Relaxed structures from a DFT study of Te on Si's site at the Lomer edge dislocation in Si (Fd-3m)

They can include metastable forms and reference structures, such as a clean host or a free molecule. Learned potentials proposed many of the starting structures, and made any amorphous part.

The defect in the dipole's cell (Si559Te), relaxed in r2SCAN:
560
Lattice="19.118 -19.3038 -1.9265 19.1181 19.3038 1.9234 0 0 15.3992" pbc="T T T"
Si 19.208 -17.247 0
Si 21.223 -15.864 -0.001
Si 17.396 -15.842 -0.001
Si 15.892 -11.686 -0.002
Si 19.63 -11.741 -0.002
Si 23.474 -11.729 -0.002
Si 12.126 -11.561 -0.001
Si 25.455 -10.365 -0.002
Si 10.194 -10.296 -0.001
Si 14.05 -10.298 -0.001
Si 17.782 -10.323 -0.002
Si 21.554 -10.346 -0.002
Si 8.278 -6.475 0
Si 12.117 -6.475 0
Si 15.824 -6.313 0
Si 19.524 -6.198 0
Si 23.383 -6.171 0
Si 31.327 -6.076 0.025
Si 27.374 -6.019 -0.017
Si 10.197 -5.24 0
Si 6.497 -5.025 0
Si 13.898 -5.024 0
Si 17.573 -4.816 -0.001
Si 21.384 -4.805 0.001
Si 25.281 -4.75 0.014
Si 33.371 -4.748 0.002
Si 29.4 -4.623 0.027
Si 9.005 -1.245 0
Si 11.385 -1.245 0
Si 5.421 -0.764 0.001
Si 14.964 -0.762 0
Si 1.556 -0.708 0.001
Si 18.816 -0.701 0.003
Si 22.656 -0.651 0.017
Si 35.929 -0.667 -0.001
Si 31.998 -0.556 0.002
Si 26.517 -0.371 0.19
Si 18.858 -18.592 1.924
Si 17.583 -14.487 1.924
Si 21.401 -14.493 1.923
Si 19.534 -13.107 1.923
Si 23.401 -13.132 1.923
Si 15.824 -13 1.923
Si 10.196 -9.016 1.925
Si 14.05 -9.014 1.924
Si 17.781 -8.988 1.924
Si 21.551 -8.957 1.923
Si 25.458 -8.926 1.92
Si 29.321 -8.925 1.923
Si 8.266 -7.749 1.925
Si 12.127 -7.75 1.924
Si 15.893 -7.626 1.924
Si 19.625 -7.565 1.924
Si 23.47 -7.571 1.927
Si 27.386 -7.47 1.916
Si 10.196 -3.993 1.924
Si 6.588 -3.723 1.925
Si 13.806 -3.722 1.924
Si 17.384 -3.46 1.924
Si 21.2 -3.437 1.925
Si 25.138 -3.339 1.926
Si 33.484 -3.347 1.924
Si 29.335 -3.11 1.912
Si 8.508 -2.478 1.925
Si 11.884 -2.478 1.925
Si 4.994 -2.097 1.925
Si 15.399 -2.095 1.924
Si 19.187 -2.044 1.925
Si 23.033 -2.012 1.929
Si 35.585 -2.019 1.923
Si 27.037 -1.9 1.944
Si 31.589 -1.899 1.925
Si 7.944 1.898 1.925
Si 12.444 1.898 1.925
Si 3.946 2.024 1.925
Si 16.436 2.027 1.926
Si 20.281 2.063 1.93
Si 34.529 2.098 1.923
Si 27.61 2.485 1.932
Si 30.995 2.461 1.917
Si 10.194 3.115 1.925
Si 6.05 3.346 1.925
Si 14.336 3.349 1.926
Si 18.272 3.447 1.927
Si 22.072 3.493 1.937
Si 25.683 3.725 1.924
Si 32.919 3.71 1.919
Si 29.313 3.987 1.921
Si 8.262 7.488 1.924
Si 12.132 7.486 1.925
Si 16.037 7.57 1.925
Si 19.871 7.571 1.926
Si 23.61 7.626 1.925
Si 27.38 7.745 1.924
Si 10.199 8.93 1.925
Si 14.062 8.932 1.926
Si 17.951 8.962 1.926
Si 21.721 8.986 1.924
Si 25.456 9.008 1.924
Si 23.69 12.991 1.924
Si 16.135 13.129 1.93
Si 19.992 13.106 1.926
Si 18.133 14.495 1.926
Si 21.941 14.487 1.924
Si 24.047 2.14 1.96
Si 19.205 -17.248 3.848
Si 21.222 -15.864 3.848
Si 17.394 -15.843 3.848
Si 15.891 -11.688 3.849
Si 19.63 -11.741 3.848
Si 23.475 -11.727 3.847
Si 12.127 -11.563 3.849
Si 25.456 -10.361 3.846
Si 10.195 -10.297 3.849
Si 14.05 -10.298 3.849
Si 17.781 -10.325 3.849
Si 21.553 -10.346 3.849
Si 8.277 -6.474 3.85
Si 12.117 -6.474 3.849
Si 15.826 -6.312 3.849
Si 19.527 -6.196 3.848
Si 23.393 -6.164 3.848
Si 27.354 -6.028 3.844
Si 31.283 -6.038 3.845
Si 10.197 -5.239 3.849
Si 6.494 -5.024 3.85
Si 13.899 -5.024 3.849
Si 17.577 -4.816 3.848
Si 21.391 -4.808 3.849
Si 25.288 -4.741 3.848
Si 33.345 -4.742 3.849
Si 29.319 -4.57 3.844
Si 9.006 -1.245 3.849
Si 11.387 -1.245 3.85
Si 14.972 -0.763 3.849
Si 18.835 -0.704 3.85
Si 35.913 -0.667 3.848
Si 31.97 -0.547 3.849
Si 7.55 0.546 3.849
Si 12.84 0.547 3.849
Si 3.611 0.669 3.85
Si 16.777 0.673 3.849
Si 20.644 0.714 3.849
Si 34.104 0.765 3.848
Si 28.118 1.239 3.847
Si 30.501 1.234 3.847
Si 10.194 4.576 3.85
Si 6.175 4.744 3.849
Si 33.014 5.014 3.845
Si 29.312 5.232 3.848
Si 8.235 6.04 3.85
Si 23.672 6.313 3.85
Si 27.39 6.468 3.848
Si 31.233 6.466 3.847
Si 21.728 10.32 3.85
Si 25.461 10.292 3.849
Si 23.618 11.679 3.849
Si 22.127 15.844 3.849
Si 18.305 15.867 3.85
Si 20.319 17.252 3.849
Si 5.417 -0.765 3.85
Si 1.548 -0.709 3.85
Si 22.7 -0.661 3.853
Si 26.641 -0.534 3.859
Si 24.506 0.772 3.853
Si 14.212 4.745 3.85
Si 18.099 4.814 3.851
Si 21.903 4.838 3.86
Si 25.601 5.025 3.851
Si 12.155 6.04 3.85
Si 16.104 6.171 3.851
Si 19.957 6.21 3.854
Si 14.078 10.348 3.862
Si 17.961 10.349 3.851
Si 16.047 11.73 3.854
Si 19.886 11.74 3.851
Si 12.162 11.789 3.867
Si 18.858 -18.592 5.773
Si 17.583 -14.487 5.773
Si 21.401 -14.492 5.772
Si 19.534 -13.108 5.773
Si 23.402 -13.13 5.772
Si 15.824 -13.001 5.775
Si 10.196 -9.015 5.774
Si 14.05 -9.014 5.774
Si 17.782 -8.988 5.773
Si 21.552 -8.954 5.773
Si 25.454 -8.928 5.773
Si 29.315 -8.922 5.772
Si 8.265 -7.749 5.774
Si 12.127 -7.75 5.774
Si 15.893 -7.625 5.774
Si 19.626 -7.564 5.773
Si 23.471 -7.567 5.773
Si 27.381 -7.476 5.772
Si 10.197 -3.993 5.774
Si 6.587 -3.723 5.774
Si 13.807 -3.722 5.774
Si 17.387 -3.46 5.773
Si 21.208 -3.436 5.773
Si 25.153 -3.342 5.772
Si 33.471 -3.344 5.773
Si 29.318 -3.111 5.772
Si 8.508 -2.478 5.774
Si 11.885 -2.478 5.774
Si 4.992 -2.098 5.775
Si 15.401 -2.096 5.773
Si 19.193 -2.047 5.773
Si 23.046 -2.018 5.773
Si 35.577 -2.021 5.772
Si 27.05 -1.897 5.773
Si 31.575 -1.898 5.772
Si 7.943 1.897 5.774
Si 12.447 1.897 5.774
Si 3.944 2.023 5.774
Si 16.441 2.026 5.773
Si 20.293 2.056 5.772
Si 24.082 2.107 5.773
Si 34.526 2.098 5.772
Si 27.617 2.475 5.772
Si 30.999 2.47 5.773
Si 10.195 3.114 5.774
Si 6.049 3.345 5.774
Si 14.338 3.348 5.774
Si 18.282 3.441 5.772
Si 22.096 3.471 5.773
Si 25.692 3.718 5.772
Si 32.922 3.715 5.772
Si 29.31 3.985 5.772
Si 8.261 7.488 5.775
Si 12.13 7.487 5.775
Si 16.039 7.565 5.78
Si 19.868 7.576 5.775
Si 23.612 7.625 5.773
Si 27.382 7.742 5.773
Si 10.196 8.932 5.774
Si 14.066 8.924 5.783
Si 17.949 8.963 5.776
Si 21.722 8.985 5.774
Si 25.459 9.007 5.773
Si 23.685 12.993 5.773
Si 16.118 13.136 5.775
Si 19.982 13.109 5.774
Si 18.119 14.497 5.774
Si 21.934 14.487 5.774
Si 19.208 -17.247 7.696
Si 21.223 -15.864 7.697
Si 17.396 -15.843 7.697
Si 15.892 -11.687 7.699
Si 19.63 -11.741 7.698
Si 23.475 -11.728 7.698
Si 12.126 -11.562 7.698
Si 25.456 -10.362 7.699
Si 10.195 -10.296 7.699
Si 14.049 -10.298 7.698
Si 17.782 -10.324 7.698
Si 21.553 -10.346 7.697
Si 8.277 -6.474 7.699
Si 12.117 -6.474 7.698
Si 15.826 -6.312 7.698
Si 19.527 -6.196 7.697
Si 23.393 -6.164 7.697
Si 27.354 -6.028 7.7
Si 31.283 -6.038 7.7
Si 10.196 -5.239 7.699
Si 6.494 -5.024 7.699
Si 13.899 -5.024 7.698
Si 17.577 -4.816 7.698
Si 21.391 -4.808 7.697
Si 25.288 -4.741 7.697
Si 33.345 -4.742 7.697
Si 29.319 -4.57 7.701
Si 9.006 -1.244 7.698
Si 11.387 -1.245 7.699
Si 5.417 -0.765 7.699
Si 14.972 -0.763 7.697
Si 1.548 -0.709 7.699
Si 18.834 -0.704 7.697
Si 22.7 -0.66 7.693
Si 35.913 -0.667 7.695
Si 26.641 -0.534 7.687
Si 31.97 -0.547 7.695
Si 7.55 0.546 7.699
Si 12.84 0.547 7.698
Si 3.611 0.669 7.699
Si 16.777 0.673 7.697
Si 20.644 0.715 7.696
Si 24.506 0.772 7.693
Si 34.104 0.765 7.696
Si 28.117 1.239 7.697
Si 30.501 1.234 7.698
Si 10.194 4.575 7.699
Si 6.174 4.744 7.699
Si 14.212 4.744 7.698
Si 18.103 4.808 7.696
Si 21.904 4.837 7.687
Si 25.602 5.024 7.695
Si 33.014 5.013 7.7
Si 29.312 5.232 7.697
Si 8.235 6.039 7.699
Si 12.154 6.039 7.698
Si 16.11 6.161 7.698
Si 19.959 6.208 7.693
Si 23.674 6.311 7.696
Si 27.39 6.467 7.698
Si 31.233 6.466 7.697
Si 21.725 10.322 7.698
Si 25.459 10.292 7.697
Si 14.06 10.368 7.699
Si 17.955 10.351 7.699
Si 16.039 11.735 7.699
Si 19.881 11.743 7.698
Si 23.616 11.68 7.698
Si 12.135 11.823 7.699
Si 22.124 15.844 7.698
Si 18.299 15.867 7.699
Si 20.315 17.251 7.698
Si 18.866 -18.59 9.621
Si 17.582 -14.487 9.623
Si 21.4 -14.494 9.622
Si 19.534 -13.108 9.623
Si 23.401 -13.132 9.622
Si 15.824 -13 9.624
Si 10.196 -9.015 9.623
Si 14.05 -9.014 9.623
Si 17.782 -8.988 9.623
Si 21.551 -8.957 9.622
Si 25.458 -8.926 9.625
Si 29.321 -8.925 9.622
Si 8.265 -7.75 9.623
Si 12.127 -7.75 9.623
Si 15.893 -7.625 9.623
Si 19.625 -7.565 9.621
Si 23.47 -7.571 9.618
Si 27.386 -7.47 9.629
Si 10.196 -3.993 9.624
Si 6.588 -3.723 9.623
Si 13.806 -3.722 9.623
Si 17.384 -3.459 9.622
Si 21.2 -3.436 9.62
Si 25.137 -3.338 9.618
Si 33.484 -3.347 9.621
Si 29.335 -3.11 9.633
Si 8.508 -2.478 9.623
Si 11.884 -2.478 9.624
Si 4.994 -2.098 9.624
Si 15.398 -2.095 9.623
Si 19.186 -2.044 9.622
Si 23.032 -2.012 9.617
Si 35.585 -2.019 9.62
Si 27.037 -1.9 9.601
Si 31.589 -1.899 9.62
Si 7.944 1.898 9.623
Si 12.444 1.897 9.623
Si 3.946 2.024 9.624
Si 16.436 2.027 9.621
Si 20.282 2.061 9.617
Si 24.047 2.14 9.586
Si 34.529 2.098 9.62
Si 27.61 2.485 9.613
Si 30.995 2.461 9.628
Si 10.194 3.114 9.623
Si 6.049 3.346 9.623
Si 14.335 3.349 9.622
Si 18.274 3.444 9.622
Si 22.072 3.493 9.61
Si 25.683 3.725 9.621
Si 32.919 3.71 9.625
Si 29.313 3.986 9.624
Si 8.261 7.488 9.623
Si 12.131 7.486 9.622
Si 16.04 7.564 9.617
Si 19.872 7.57 9.62
Si 23.61 7.625 9.62
Si 27.38 7.744 9.621
Si 10.196 8.932 9.623
Si 14.067 8.924 9.614
Si 17.952 8.959 9.621
Si 21.721 8.985 9.621
Si 25.457 9.008 9.622
Si 23.685 12.993 9.622
Si 16.118 13.136 9.623
Si 19.982 13.109 9.623
Si 18.119 14.497 9.623
Si 21.934 14.487 9.623
Si 26.517 -0.371 11.356
Si 19.207 -17.248 11.548
Si 21.223 -15.864 11.547
Si 17.395 -15.843 11.548
Si 15.892 -11.686 11.548
Si 19.63 -11.741 11.548
Si 23.474 -11.73 11.547
Si 12.126 -11.561 11.548
Si 25.455 -10.365 11.547
Si 10.194 -10.296 11.549
Si 14.05 -10.298 11.548
Si 17.782 -10.323 11.548
Si 21.554 -10.346 11.547
Si 8.278 -6.475 11.548
Si 12.117 -6.475 11.548
Si 15.824 -6.313 11.547
Si 19.524 -6.198 11.546
Si 23.383 -6.171 11.545
Si 31.327 -6.076 11.52
Si 10.197 -5.239 11.548
Si 6.497 -5.025 11.548
Si 13.898 -5.024 11.548
Si 17.573 -4.815 11.548
Si 21.384 -4.805 11.545
Si 25.281 -4.749 11.531
Si 33.372 -4.749 11.542
Si 29.4 -4.623 11.518
Si 9.005 -1.245 11.548
Si 11.385 -1.245 11.548
Si 5.421 -0.764 11.548
Si 14.964 -0.762 11.547
Si 1.556 -0.708 11.548
Si 18.816 -0.701 11.544
Si 22.656 -0.652 11.53
Si 35.93 -0.667 11.544
Si 31.997 -0.556 11.542
Si 7.552 0.547 11.548
Si 12.836 0.548 11.548
Si 3.615 0.67 11.549
Si 16.767 0.676 11.546
Si 20.619 0.723 11.543
Si 24.413 0.836 11.518
Si 34.118 0.764 11.545
Si 10.194 4.576 11.548
Si 6.174 4.744 11.548
Si 14.212 4.744 11.548
Si 18.099 4.813 11.547
Si 21.904 4.836 11.544
Si 25.597 5.029 11.544
Si 33.013 5.015 11.548
Si 29.309 5.235 11.547
Si 8.235 6.04 11.548
Si 12.155 6.039 11.547
Si 16.104 6.17 11.547
Si 19.958 6.208 11.546
Si 23.669 6.316 11.546
Si 27.387 6.47 11.547
Si 31.232 6.467 11.547
Si 14.078 10.347 11.536
Si 17.962 10.346 11.545
Si 21.728 10.319 11.546
Si 25.46 10.292 11.547
Si 16.048 11.728 11.543
Si 19.886 11.74 11.546
Si 23.618 11.679 11.546
Si 12.163 11.789 11.531
Si 22.127 15.843 11.548
Si 18.305 15.867 11.547
Si 20.319 17.252 11.547
Si 27.374 -6.019 11.562
Si 30.507 1.215 11.554
Si 28.119 1.268 11.552
Si 18.866 -18.59 13.475
Si 17.582 -14.487 13.473
Si 21.4 -14.494 13.473
Si 19.534 -13.108 13.473
Si 23.401 -13.132 13.472
Si 15.824 -13 13.473
Si 10.196 -9.015 13.474
Si 14.05 -9.013 13.473
Si 17.782 -8.987 13.473
Si 21.552 -8.955 13.472
Si 25.455 -8.929 13.472
Si 29.323 -8.926 13.472
Si 8.265 -7.749 13.474
Si 12.127 -7.749 13.473
Si 15.893 -7.625 13.473
Si 19.626 -7.563 13.472
Si 23.472 -7.569 13.472
Si 27.386 -7.481 13.472
Si 10.196 -3.995 13.474
Si 6.594 -3.725 13.474
Si 13.799 -3.724 13.473
Si 17.363 -3.462 13.473
Si 21.142 -3.443 13.473
Si 24.877 -3.431 13.472
Si 29.81 -3.363 13.472
Si 33.601 -3.366 13.472
Si 8.511 -2.478 13.473
Si 11.881 -2.478 13.474
Si 5.005 -2.097 13.474
Si 15.386 -2.094 13.473
Si 19.152 -2.038 13.473
Si 22.929 -1.985 13.473
Si 35.653 -2.024 13.471
Si 31.755 -1.93 13.472
Te 26.93 -1.839 13.472
Si 7.944 1.897 13.474
Si 12.444 1.898 13.473
Si 3.945 2.024 13.474
Si 16.435 2.027 13.473
Si 20.281 2.061 13.473
Si 24.053 2.138 13.473
Si 34.527 2.098 13.471
Si 27.6 2.492 13.472
Si 30.99 2.465 13.472
Si 10.194 3.115 13.473
Si 6.049 3.346 13.473
Si 14.335 3.349 13.473
Si 18.272 3.447 13.473
Si 22.074 3.49 13.473
Si 25.677 3.734 13.472
Si 32.918 3.711 13.472
Si 29.307 3.989 13.472
Si 8.262 7.488 13.474
Si 12.132 7.486 13.473
Si 16.037 7.57 13.473
Si 19.871 7.571 13.473
Si 23.609 7.626 13.472
Si 27.379 7.745 13.472
Si 10.199 8.93 13.473
Si 14.062 8.932 13.472
Si 17.951 8.962 13.473
Si 21.72 8.986 13.472
Si 25.456 9.009 13.472
Si 23.69 12.991 13.471
Si 16.136 13.128 13.468
Si 19.992 13.105 13.471
Si 18.133 14.495 13.472
Si 21.941 14.487 13.473
Si 7.552 0.547 15.399
Si 12.836 0.548 15.399
Si 3.615 0.67 15.4
Si 16.767 0.676 15.4
Si 20.618 0.724 15.403
Si 24.413 0.836 15.428
Si 34.118 0.765 15.398
Si 30.507 1.215 15.391
Si 28.119 1.268 15.392
Si 10.194 4.575 15.399
Si 6.175 4.744 15.399
Si 14.212 4.744 15.399
Si 18.099 4.813 15.399
Si 21.904 4.836 15.402
Si 25.597 5.029 15.401
Si 33.013 5.015 15.396
Si 29.309 5.235 15.397
Si 8.235 6.04 15.399
Si 12.155 6.039 15.399
Si 16.104 6.17 15.399
Si 19.958 6.208 15.4
Si 23.669 6.316 15.399
Si 27.387 6.47 15.398
Si 31.232 6.467 15.396
Si 17.96 10.349 15.399
Si 21.727 10.32 15.398
Si 25.46 10.292 15.398
Si 14.067 10.364 15.399
Si 16.045 11.734 15.399
Si 19.884 11.742 15.398
Si 23.617 11.68 15.398
Si 12.148 11.815 15.399
Si 22.146 15.841 15.398
Si 18.353 15.859 15.398
Si 20.346 17.251 15.398
